Relaxed structures: P63/mmc Mg3BN3(10-10) on Pnma MoO3(100)

1 cell of Mg3BN3(10-10) on 4 of MoO3(100), with [1-210] along [010]; the film is strained by +4.7% and −2.4% in the plane and −1.5% along its normal. The learned potential PET-MAD placed the film on the substrate, for up to three pairs of terminations. DFT then relaxed up to 6 Å on each side of the interface, with the rest of the substrate held and the rest of the film rigid, and the same atoms of each slab alone.

The strained slab of P63/mmc Mg3BN3(10-10) alone (12 B, 36 Mg and 36 N atoms), relaxed in r2SCAN+rVV10:
84
Lattice="3.6869 0 0 0 15.6058 0 0 0 30.24" pbc="T T F"
Mg 3.259 9.365 6.8
N 3.259 11.314 6.776
Mg 3.26 13.262 6.804
N 1.416 8.631 7.514
N 1.416 14.002 7.517
B 1.416 7.269 7.59
Mg 1.416 11.309 7.604
B 1.416 15.364 7.591
N 1.416 1.071 7.75
N 1.416 5.956 7.749
Mg 1.416 3.502 7.864
Mg 3.259 1.493 8.597
N 3.259 3.509 8.595
Mg 3.259 5.525 8.59
Mg 1.416 9.294 9.629
Mg 1.416 13.331 9.627
N 1.416 11.313 9.656
B 3.26 7.402 10.628
N 3.26 8.741 10.592
Mg 3.26 11.316 10.591
N 3.26 13.877 10.595
B 3.26 15.217 10.63
N 3.26 0.947 10.665
Mg 3.26 3.515 10.667
N 3.26 6.066 10.665
Mg 1.416 1.507 11.572
N 1.416 3.51 11.574
Mg 1.416 5.513 11.575
Mg 3.26 9.324 12.666
N 3.26 11.312 12.658
Mg 3.259 13.299 12.672
N 1.417 0.943 13.614
Mg 1.416 3.509 13.635
N 1.416 6.075 13.618
B 1.416 7.411 13.62
N 1.417 8.746 13.621
Mg 1.416 11.312 13.604
N 1.415 13.878 13.626
B 1.416 15.213 13.619
Mg 3.259 1.521 14.569
N 3.26 3.509 14.581
Mg 3.26 5.497 14.572
Mg 1.417 9.324 15.669
N 1.416 11.312 15.661
Mg 1.416 13.299 15.675
N 3.26 0.943 16.617
Mg 3.26 3.509 16.638
N 3.259 6.075 16.621
B 3.26 7.411 16.624
N 3.261 8.746 16.624
Mg 3.259 11.312 16.607
N 3.259 13.878 16.63
B 3.26 15.213 16.622
Mg 1.415 1.521 17.573
N 1.416 3.509 17.584
Mg 1.417 5.497 17.575
Mg 3.26 9.324 18.672
N 3.26 11.312 18.665
Mg 3.259 13.299 18.678
N 1.417 0.934 19.639
Mg 1.416 3.507 19.641
N 1.418 6.085 19.643
B 1.416 7.424 19.613
N 1.417 8.758 19.587
Mg 1.417 11.309 19.578
N 1.416 13.866 19.592
B 1.415 15.2 19.614
Mg 3.258 1.491 20.607
N 3.259 3.508 20.575
Mg 3.26 5.526 20.61
Mg 1.417 9.295 21.663
N 1.416 11.31 21.651
Mg 1.417 13.324 21.665
Mg 3.259 11.31 22.38
N 3.26 8.865 22.52
N 3.26 13.755 22.522
Mg 3.259 3.503 22.627
N 3.259 0.822 22.729
N 3.261 6.193 22.735
B 3.26 7.554 22.673
B 3.259 15.066 22.67
Mg 1.414 1.554 23.456
N 1.414 3.505 23.458
Mg 1.416 5.457 23.453
